Relaxed surfaces of GaSn3Zr4Te2Se2 (P21/m)

Miller indices refer to the conventional cell with roughly a = 7.9 Å, b = 4.0 Å, c = 17.3 Å, beta = 90.1°. A slab's termination, or an adsorbate's site, needn't be the most stable one. Unless it was free, the lattice is the bulk crystal's, which may come from another functional.

A (001) slab (2 Ga, 4 Se, 6 Sn, 4 Te and 8 Zr atoms), relaxed in r2SCAN:
24
Lattice="3.9447 0 0 0 7.9004 0 0 0 30.2354" pbc="T T F"
Te 0.986 0.988 7.379
Te 0.986 4.938 7.419
Zr 2.959 2.929 8.589
Zr 2.959 6.947 8.588
Ga 2.959 0.988 10.9
Sn 0.986 2.84 10.902
Sn 2.959 4.939 10.905
Sn 0.986 7.037 10.901
Zr 0.986 0.988 13.258
Zr 0.986 4.939 13.267
Se 2.959 2.963 14.109
Se 2.959 6.913 14.11
Se 0.986 0.988 16.126
Se 0.986 4.937 16.126
Zr 2.959 2.961 16.968
Zr 2.959 6.913 16.977
Sn 2.959 0.864 19.335
Sn 0.986 2.962 19.331
Sn 2.959 5.06 19.333
Ga 0.986 6.912 19.335
Zr 0.986 0.953 21.648
Zr 0.986 4.972 21.647
Te 2.959 2.963 22.817
Te 2.959 6.912 22.856

A (001) slab with F added as an adsorbate (1 F, 4 Ga, 8 Se, 12 Sn, 8 Te and 16 Zr atoms), relaxed in r2SCAN with the first 24 atoms held:
49
Lattice="7.8894 0 0 0 7.9004 0 0 0 30.2354" pbc="T T F"
Te 0.986 0.988 6.129
Te 4.931 0.988 6.129
Te 0.986 4.938 6.169
Te 4.931 4.938 6.169
Zr 2.959 2.929 7.339
Zr 6.903 2.929 7.339
Zr 2.959 6.947 7.338
Zr 6.903 6.947 7.338
Ga 2.959 0.988 9.65
Ga 6.903 0.988 9.65
Sn 0.986 2.84 9.652
Sn 4.931 2.84 9.652
Sn 2.959 4.939 9.655
Sn 6.903 4.939 9.655
Sn 0.986 7.037 9.651
Sn 4.931 7.037 9.651
Zr 0.986 0.988 12.008
Zr 4.931 0.988 12.008
Zr 0.986 4.939 12.017
Zr 4.931 4.939 12.017
Se 2.959 2.963 12.859
Se 6.903 2.963 12.859
Se 2.959 6.913 12.86
Se 6.903 6.913 12.86
Se 0.986 0.986 14.884
Se 4.931 0.988 14.877
Se 0.986 4.935 14.876
Se 4.931 4.933 14.877
Zr 2.947 2.949 15.721
Zr 6.915 2.949 15.721
Zr 2.953 6.924 15.73
Zr 6.909 6.924 15.73
Ga 4.931 6.916 18.049
Sn 2.943 0.851 18.141
Sn 6.919 0.851 18.141
Sn 0.986 2.947 18.122
Sn 4.931 2.938 18.064
Sn 2.954 5.05 18.07
Sn 6.908 5.05 18.07
Ga 0.986 6.9 18.107
Zr 4.931 0.958 20.448
Zr 0.986 4.973 20.437
Zr 4.931 4.963 20.374
Zr 0.986 0.958 20.646
Te 3.039 3.046 21.578
Te 6.823 3.046 21.578
Te 3.042 6.829 21.618
Te 6.82 6.829 21.618
F 0.986 0.976 22.601
